Relaxed structures: amorphous Si63Sr27P10 oxide

A learned potential made each cell by melting and quenching, and DFT then relaxed it at 0 K.

A cell of the glass, with its volume free (O66P4Si23Sr10), relaxed in r2SCAN+rVV10:
103
Lattice="11.294 0 0 0 11.294 0 0 0 11.294" pbc="T T T"
O 5.471 1.456 0.024
Si 8.853 8.574 0.025
O 4.969 10.059 0.049
Si 9.245 5.51 0.285
O 0.985 0.559 0.439
Sr 9.967 0.877 0.717
O 8.912 7.056 0.669
O 3.725 3.302 0.785
Si 3.009 4.744 0.816
O 10.723 5.224 0.841
O 1.306 7.122 0.773
O 8.374 4.288 0.915
O 9.472 9.686 0.974
Si 5.272 6.732 1.326
Si 4.888 2.271 1.357
O 3.927 5.865 1.528
O 6.535 5.799 1.659
Si 0.614 5.909 1.732
O 6.184 3.147 1.764
O 1.69 4.656 1.761
Si 7.174 4.375 2.008
O 5.298 8.052 2.181
O 4.392 1.217 2.421
Sr 6.814 9.881 2.448
Sr 11.012 9.025 2.752
O 11.197 0.181 3.092
O 0.264 6.615 3.089
Sr 2.154 1.458 3.305
O 9.227 1.886 3.342
O 7.863 4.245 3.476
O 8.717 8.991 3.61
Sr 3.638 7.617 3.932
O 5.015 5.273 4.034
Si 10.349 0.984 4.157
Si 8.242 2.85 4.296
O 5.471 9.722 4.346
O 3.572 3.17 4.479
O 6.965 2.117 4.763
P 3.882 4.617 4.822
O 2.659 5.524 4.837
O 1.612 8.755 4.845
O 0.057 2.056 4.951
O 9.095 6.686 5.045
Si 8.758 8.24 5.024
O 2.822 11.142 5.08
Sr 5.008 0.957 5.23
O 9.594 0.169 5.344
O 9.246 3.408 5.495
Sr 6.959 5.64 5.599
Sr 0.352 6.668 5.552
Si 5.814 8.959 5.699
Si 1.972 10.012 5.806
O 7.367 8.481 5.853
O 9.983 8.946 5.918
O 4.973 7.625 6.017
Si 10.686 3.016 6.106
O 4.53 4.627 6.319
O 0.372 4.276 6.378
Si 10.326 10.45 6.396
O 0.598 10.727 6.356
O 5.534 10.166 6.816
O 5.057 2.155 7.317
O 2.571 9.387 7.294
O 2.628 3.326 7.503
O 10.621 2.26 7.573
Si 4.264 3.496 7.564
Si 1.488 4.458 7.626
O 1.929 5.96 7.699
O 7.979 1.063 7.799
O 8.082 4.572 7.761
O 9.895 10.743 7.942
O 9.598 6.588 8.005
O 0.274 8.385 8.066
Sr 4.379 6.605 8.249
Si 6.038 10.14 8.316
O 7.642 9.962 8.397
P 8.328 5.796 8.597
Si 1.687 9.034 8.6
P 8.563 11.24 8.595
O 7.146 6.691 8.714
O 4.849 4.287 8.832
O 0.564 3.934 8.922
P 11.184 2.543 9.02
Sr 6.792 2.712 9.008
Si 10.528 7.533 8.965
O 5.418 8.849 9.104
O 5.579 0.132 9.179
O 1.013 1.498 9.215
O 2.403 7.911 9.622
O 1.329 10.255 9.573
O 0.154 6.567 9.874
O 9.59 8.461 9.875
O 8.91 5.321 9.986
O 8.72 0.164 10.065
O 10.154 2.512 10.078
Si 1.613 0.387 10.301
O 3.227 0.563 10.297
Si 1.638 6.737 10.498
Si 4.749 0.209 10.573
O 2.562 5.387 10.642
Si 5.716 8.723 10.706
O 5.199 7.227 11.035
O 7.247 8.913 11.176

A cell of the glass, with its volume free (O66P4Si23Sr10), relaxed in r2SCAN+rVV10:
103
Lattice="11.4583 0 0 0 11.4583 0 0 0 11.4583" pbc="T T T"
O 9.549 5.226 0.178
O 0.345 6.536 0.178
O 8.116 0.988 0.316
Si 9.764 1.472 0.264
Si 6.868 2.044 0.423
O 1.351 10.697 0.505
Sr 2.183 8.383 0.638
O 4.431 9.258 0.849
Si 8.478 4.175 0.872
Si 10.503 6.146 1.117
Si 9.767 9.031 1.218
O 8.229 9.454 1.258
O 10.887 0.986 1.374
O 9.296 2.841 1.361
Sr 6.562 7.03 1.73
O 9.794 7.467 1.694
O 5.797 11.116 1.739
Si 0.399 11.166 1.708
O 6.25 2.208 1.902
O 7.894 4.968 2.122
P 4.933 9.945 2.105
O 10.787 9.958 2.107
O 11.122 5.386 2.413
O 4.296 6.612 2.57
O 3.724 1.492 2.728
O 4.563 3.997 2.675
O 1.48 7.506 2.773
Si 4.999 2.475 2.893
O 2.167 4.942 2.919
O 3.607 10.327 2.931
O 1.343 0.181 2.973
O 5.684 9.009 3.061
Si 3.739 5.266 3.188
Si 0.991 6.051 3.173
Sr 7.778 10.795 3.272
Si 2.899 0.292 3.478
Sr 9.323 3.609 3.714
O 5.573 2.453 4.422
Sr 3.638 8.176 4.406
O 7.967 1.629 4.552
O 0.59 5.998 4.744
O 9.52 10.131 4.783
O 6.057 0.047 4.882
O 3.834 5.513 4.854
O 2.978 0.373 5.056
P 6.559 1.457 5.163
O 11.02 3.557 5.5
O 8.194 4.396 5.614
O 10.68 0.776 5.674
Si 0.409 4.846 5.859
O 6.639 6.645 5.921
P 10.138 10.849 5.911
Sr 1.323 1.755 6.24
O 1.931 4.278 6.217
Si 3.31 5.126 6.336
O 5.014 8.776 6.268
O 6.53 1.784 6.633
Si 7.576 5.47 6.581
O 11.26 9.938 6.552
O 7.679 8.988 6.738
Si 6.34 8.042 6.756
Sr 8.973 2.355 6.89
Sr 4.655 11.171 6.98
O 11.374 5.685 7.148
O 3.053 6.512 7.139
O 9.068 11.137 7.083
O 4.317 4.209 7.173
O 8.76 6.298 7.373
O 1.861 8.691 7.617
Si 0.95 10.037 7.728
O 1.883 11.311 7.706
O 6.821 4.653 7.798
Si 8.004 10.107 7.869
Si 10.051 5.713 8.076
O 6.286 7.552 8.303
O 0.298 2.281 8.45
Si 5.366 4.384 8.403
Si 2.66 7.506 8.357
O 6.688 10.745 8.47
O 9.817 4.146 8.564
O 4.098 0.768 9.155
O 5.331 2.979 9.194
O 3.926 8.003 9.248
O 8.927 9.627 9.154
O 0.154 10.018 9.151
O 10.537 6.608 9.336
Si 11.014 3.321 9.387
O 4.925 5.581 9.401
O 1.737 6.854 9.53
Si 5.352 7.167 9.55
O 0.571 4.49 9.938
Sr 1.638 0.798 10.047
P 4.556 1.91 10.024
Si 10.231 10.105 10.01
Si 0.427 6.089 10.072
O 10.104 0.13 10.603
O 10.308 2.572 10.617
O 3.446 2.465 10.844
O 5.753 1.348 10.903
O 6.058 7.574 10.897
Sr 6.599 10.149 10.889
O 10.406 8.996 11.176
O 7.329 3.523 11.333

A cell of the glass, with its volume free (O66P4Si23Sr10), relaxed in r2SCAN+rVV10:
103
Lattice="11.6914 0 0 0 11.6914 0 0 0 11.6914" pbc="T T T"
O 2.168 8.282 0.045
O 1.541 1.093 0.127
O 7.027 8.135 0.158
O 2.303 3.517 0.567
O 2.969 6.022 0.735
Si 1.465 11.302 0.737
O 9.925 10.922 0.854
P 6.343 1.281 1.16
Si 3.028 7.562 1.204
O 11.591 8.409 1.245
O 5.556 10.114 1.23
O 2.928 10.746 1.158
Si 1.469 2.271 1.257
Si 10.88 4.257 1.283
Si 2.013 4.908 1.329
O 0.454 5.332 1.297
O 4.61 7.803 1.294
Si 6.02 8.571 1.34
O 6.341 2.772 1.357
O 11.608 2.779 1.393
O 4.844 0.843 1.547
Si 4.355 10.995 1.852
O 7.346 0.553 1.967
O 0.456 11.3 2.035
P 10.551 11.192 2.182
O 9.888 4.472 2.488
O 9.417 7.595 2.607
Si 10.832 8.379 2.641
O 2.096 1.858 2.654
O 2.463 7.892 2.717
O 2.556 4.681 2.843
O 6.753 8.218 2.76
Sr 8.381 2.607 2.929
Sr 4.439 3.049 2.859
O 10.107 0.682 2.976
O 10.485 9.906 3.108
O 4.204 10.695 3.423
Si 8.089 7.687 3.548
O 0.069 7.606 3.769
O 6.364 4.057 3.872
O 7.868 6.179 4.08
Si 1.679 7.623 4.131
Si 2.092 4.659 4.425
Sr 0.216 1.665 4.461
O 0.636 4.139 4.667
Sr 10.298 5.415 4.735
O 4.207 1.29 4.784
O 2.25 6.246 4.754
O 8.396 8.682 4.781
Si 4.652 11.389 4.844
O 6.302 11.356 4.776
Si 6.822 5.148 4.916
O 9.783 2.995 5.06
O 3.293 3.748 5.08
Sr 4.968 8.172 5.275
O 2.023 8.684 5.308
O 7.389 1.95 5.376
O 5.854 6.046 5.791
Si 7.149 0.433 5.914
Si 3.41 2.297 5.858
Si 8.528 2.937 6.022
O 4.174 10.491 6.043
O 11.366 11.398 5.974
O 7.853 4.427 6.074
O 8.622 11.536 6.135
O 1.989 1.716 6.216
Si 8.451 8.452 6.433
O 9.062 6.984 6.715
Si 10.046 11.013 6.725
P 2.051 8.248 6.939
O 6.942 8.659 6.959
O 4.454 2.478 7.088
O 0.972 7.202 7.096
O 3.502 7.817 7.143
O 9.632 9.467 7.112
O 6.263 0.465 7.281
O 8.856 2.358 7.494
O 1.781 9.493 7.748
Sr 1.597 0.077 7.844
Sr 7.137 6.048 8.035
Si 5.091 1.347 8.079
O 10.277 0.12 8.245
Sr 4.975 9.725 8.304
Sr 10.679 6.916 8.56
O 4.019 0.336 8.666
Si 9.48 1.479 8.682
O 5.972 2.252 9.129
O 9.253 4.961 9.079
O 8.248 0.835 9.547
O 10.295 2.504 9.628
O 5.894 7.581 9.636
O 8.418 7.838 9.791
O 6.954 9.845 10.021
Si 7.132 1.868 10.166
Si 9.431 3.844 10.184
P 7.05 8.343 10.242
O 11.372 8.312 10.313
Sr 9.47 10.151 10.295
O 7.964 3.177 10.622
O 6.436 0.97 11.332
O 0.806 10.371 11.295
O 10.186 4.36 11.512
Si 0.615 8.743 11.496

A cell of the glass, with its volume free (O63P2Si24Sr10), relaxed in r2SCAN+rVV10:
99
Lattice="11.3183 0 0 0 11.3183 0 0 0 11.3183" pbc="T T T"
O 7.127 5.958 0.028
P 2.863 7.664 0.007
O 9.241 9.864 0.018
Sr 6.745 10.659 0.057
O 2.958 9.183 0.399
Si 1.88 10.46 0.433
O 11.309 2.977 0.481
Si 8.685 5.813 0.463
O 9.397 7.276 0.538
O 3.504 6.853 1.074
O 4.832 0.885 1.169
Si 9.26 8.777 1.168
P 0.535 3.344 1.834
O 1.524 4.481 1.77
O 8.675 5.114 1.918
O 7.787 8.901 1.879
O 10.33 0.686 1.988
O 1.54 10.822 2.008
O 10.372 8.838 2.385
O 1.19 2.101 2.51
O 6.986 0.038 2.629
Si 0.469 0.578 2.593
O 10.692 3.758 2.857
Sr 3.2 5.747 3.129
Si 7.215 9.852 3.082
Si 9.676 5.033 3.158
O 10.518 6.391 3.345
O 5.918 8.98 3.501
Si 10.837 7.948 3.645
O 1.131 8.06 3.813
Sr 4.866 0.908 3.86
Sr 9.008 1.211 4.019
O 8.445 9.943 4.14
O 0.278 0.312 4.187
O 3.592 8.306 4.237
O 5.336 6.387 4.321
O 8.784 4.712 4.475
Si 5.184 7.959 4.514
Si 2.174 8.621 4.925
O 2.572 1.406 5.05
O 10.211 8.438 5.091
Si 1.452 0.337 5.345
O 1.966 10.121 5.402
O 6.257 10.929 5.448
O 2.633 5.204 5.469
Si 9.12 9.56 5.532
O 5.54 2.734 5.613
O 10.176 2.873 5.654
Si 9.524 4.299 5.916
O 5.613 8.368 6.034
O 9.701 10.996 6.036
O 10.757 5.433 6.061
Sr 6.048 5.154 6.329
O 2.024 7.743 6.279
Sr 1.335 3.204 6.39
Si 6.391 9.754 6.496
O 7.993 9.147 6.635
O 0.622 0.756 6.718
Si 2.508 6.237 6.658
Si 5.455 2.154 7.105
O 8.47 4.614 7.117
Si 10.475 0.327 7.345
O 4.468 0.923 7.45
Si 11.085 6.069 7.532
O 3.876 6.379 7.527
O 6.955 1.821 7.649
O 1.385 5.801 7.768
O 10.705 7.534 7.94
O 9.623 1.564 7.97
O 4.786 3.413 8.027
O 5.943 10.124 8.005
O 3.244 10.047 8.266
Si 4.537 10.906 8.413
O 10.548 4.874 8.531
O 10.658 10.548 8.468
Si 8.155 1.841 8.731
O 2.104 3.104 8.677
Sr 1.259 9.035 8.755
Si 8.954 4.797 9
O 8.209 6.296 8.995
O 5.757 6.102 9.084
Si 4.176 6.279 9.126
Sr 9.01 8.867 9.063
Si 3.585 3.384 9.175
O 8.263 3.361 9.309
O 3.49 4.965 9.756
O 8.054 0.771 9.903
O 4.851 0.112 9.956
Si 6.941 6.791 9.955
O 3.75 7.594 9.985
O 6.906 8.35 10.131
Sr 0.921 4.811 10.402
O 4.043 2.551 10.479
O 9.507 4.981 10.679
Sr 10.376 0.636 10.806
O 1.488 7.253 10.856
O 0.635 10.1 10.875
Si 4.084 1.046 11.106
O 2.551 0.494 11.155

A cell of the glass, with its volume free (O63P4Si22Sr9), relaxed in r2SCAN+rVV10:
98
Lattice="11.3575 0 0 0 11.3575 0 0 0 11.3575" pbc="T T T"
Si 2.573 8.676 0.006
Sr 5.102 6.858 0.188
O 4.068 9.386 0.275
O 7.612 6.035 0.417
O 6.929 8.399 0.433
O 0.069 1.217 0.515
O 4.223 2.427 0.51
O 6.625 3.178 0.568
Si 7.572 10.923 0.584
Si 8.207 2.657 0.669
P 8.068 7.461 0.773
O 8.074 1.059 0.999
O 2.464 0.323 1.088
O 1.277 4.845 1.199
O 1.826 8.607 1.433
Si 5.302 3.129 1.502
Sr 10.218 5.465 1.554
Si 1.117 0.99 1.8
O 9.067 3.32 1.814
O 4.86 4.695 1.83
O 7.268 10.275 2.033
O 8.789 7.525 2.076
O 1.796 2.425 2.169
Si 1.527 3.969 2.491
O 3.471 6.858 2.478
O 5.472 2.244 2.813
Si 2.232 7.954 2.872
Si 3.991 5.421 3.041
O 0.41 0.364 3.058
O 0.885 7.041 3.276
O 0.186 3.99 3.438
O 2.788 4.44 3.423
Sr 9.642 1.646 3.605
Si 7.078 10.375 3.599
O 7.148 0.585 4.019
O 2.562 8.94 4.042
O 5.808 9.582 4.208
Si 6.037 1.809 4.291
O 4.973 5.692 4.317
O 8.377 9.655 4.272
O 10.616 8.761 4.412
O 10.246 5.973 4.509
Si 11.262 7.259 4.546
Si 10.89 4.452 4.866
O 4.765 1.019 4.961
O 6.708 2.962 5.073
O 9.754 3.425 5.198
P 9.625 9.704 5.155
Sr 1.435 10.652 5.289
O 10.197 11.062 5.299
O 2.834 6.143 5.722
Si 4.418 6.232 5.741
Si 5.428 9.269 5.762
O 0.674 4.669 5.999
O 0.586 7.273 6.001
O 4.814 7.787 6.018
Sr 7.897 4.503 6.313
O 4.306 10.332 6.28
P 4.251 0.6 6.395
O 2.809 0.929 6.482
O 9.313 9.042 6.502
Si 1.44 5.987 6.569
O 6.767 9.4 6.649
O 4.984 5.288 6.931
O 7.806 6.91 7.062
Si 7.942 8.466 7.265
O 5.209 1.062 7.439
O 1.336 9.711 7.68
O 1.741 6.11 8.103
O 9.27 4.143 8.265
Sr 3.215 8.189 8.271
O 6.519 4.279 8.529
P 5.194 5.049 8.5
O 8.195 8.824 8.842
O 4.108 4.199 9.122
O 5.358 6.417 9.139
Si 0.735 10.051 9.1
O 4.992 9.459 9.176
Sr 8.166 6.054 9.347
O 0.439 0.264 9.374
Sr 5.833 2.107 9.453
O 10.686 9.295 9.451
O 11.188 2.755 9.6
Si 9.861 3.705 9.667
Si 9.23 9.139 10.061
Sr 1.69 4.903 10.157
O 4.009 0.356 10.299
Si 0.544 1.529 10.337
O 1.799 9.577 10.264
O 2.087 2.092 10.487
O 8.682 2.82 10.475
O 10.292 4.996 10.529
Si 4.862 10.29 10.487
O 2.846 7.234 10.704
O 9.214 7.776 10.986
O 8.777 10.362 11.009
O 6.224 11.05 11.057
Si 3.196 1.27 11.353

A cell of the glass, with its volume free (O64P4Si22Sr10), relaxed in r2SCAN+rVV10:
100
Lattice="11.4147 0 0 0 11.4147 0 0 0 11.4147" pbc="T T T"
O 3.031 9.704 0.256
Sr 0.357 5.302 0.443
O 2.908 2.432 0.545
P 9.979 2.808 0.963
O 9.307 4.146 1.028
Si 1.977 8.717 0.985
O 6.166 2.887 1.125
Sr 1.699 0.443 1.187
O 9.229 1.586 1.363
O 2.609 5.159 1.445
O 4.95 10.976 1.374
O 10.357 7.33 1.52
O 0.787 9.56 1.594
O 11.337 2.967 1.796
O 2.789 7.776 2.006
Sr 7.188 5.335 2.135
Si 3.302 6.252 2.34
Sr 4.061 3.302 2.625
O 4.863 6.193 2.616
Sr 7.18 1.341 2.768
O 0.045 5.786 3.033
P 10.359 6.991 2.996
Si 4.508 11.051 3.006
O 3.102 10.342 3.278
O 0.84 1.102 3.354
O 4.72 1.162 3.36
Si 0.324 2.586 3.38
O 9.015 6.417 3.443
O 1.522 3.693 3.691
O 6.384 3.711 3.718
O 5.683 10.123 3.782
O 2.573 6.111 3.913
O 10.824 8.037 3.993
Si 1.199 5.255 4.073
O 10.521 3.031 4.322
Sr 0.596 10.35 4.415
Sr 3.784 8.347 4.586
O 8.445 1.404 4.714
O 8.236 9.799 4.693
Si 6.744 10.091 5.064
Si 9.267 2.602 5.289
Si 6.719 3.828 5.277
O 8.343 3.936 5.499
O 0.61 5.339 5.567
Sr 8.819 7.614 5.619
O 6.047 5.184 5.947
O 6.242 8.685 5.881
O 6.267 11.309 6.03
O 6.091 2.567 6.091
O 2.033 9.287 6.079
O 0.291 0.516 6.383
O 0.956 2.939 6.728
O 9.976 2.324 6.778
Si 6.275 1.227 6.946
Si 0.847 4.563 6.973
P 11.385 1.767 7.093
Si 5.752 8.528 7.441
O 4.187 8.87 7.35
Si 2.736 9.672 7.448
O 2.273 5.062 7.499
Si 6.078 5.355 7.587
O 2.965 11.249 7.707
O 9.492 7.094 7.822
O 7.57 1.269 7.921
O 6.074 7.012 7.868
O 5.08 1.193 8.026
O 11.082 4.905 7.998
O 7.328 4.744 8.277
O 4.672 4.894 8.263
O 6.582 9.487 8.428
O 0.075 1.687 8.638
Si 10.654 6.375 8.632
O 0.64 7.227 8.598
Si 3.771 0.708 8.789
Si 3.221 5.272 8.78
O 2.142 9.23 8.908
O 2.891 1.964 9.289
O 3.141 6.807 9.317
Si 7.75 1.161 9.512
Si 1.851 7.767 9.484
O 9.292 0.8 9.722
Sr 7.924 6.429 9.798
O 2.691 4.386 10.047
Si 6.91 9.713 10.024
Si 10.794 1.234 10.053
O 10.29 6.235 10.191
O 6.98 11.333 10.217
O 4.176 11.377 10.18
O 7.348 2.525 10.332
O 4.957 3.096 10.368
Si 3.314 2.942 10.525
O 8.146 8.861 10.526
O 0.121 0.074 10.821
O 10.662 2.654 10.937
O 5.563 9.255 10.856
P 6.286 3.37 11.11
O 6.626 4.838 11.126
O 1.402 7.824 11.082
Sr 10.42 9.163 11.273
Si 4.483 10.337 11.375
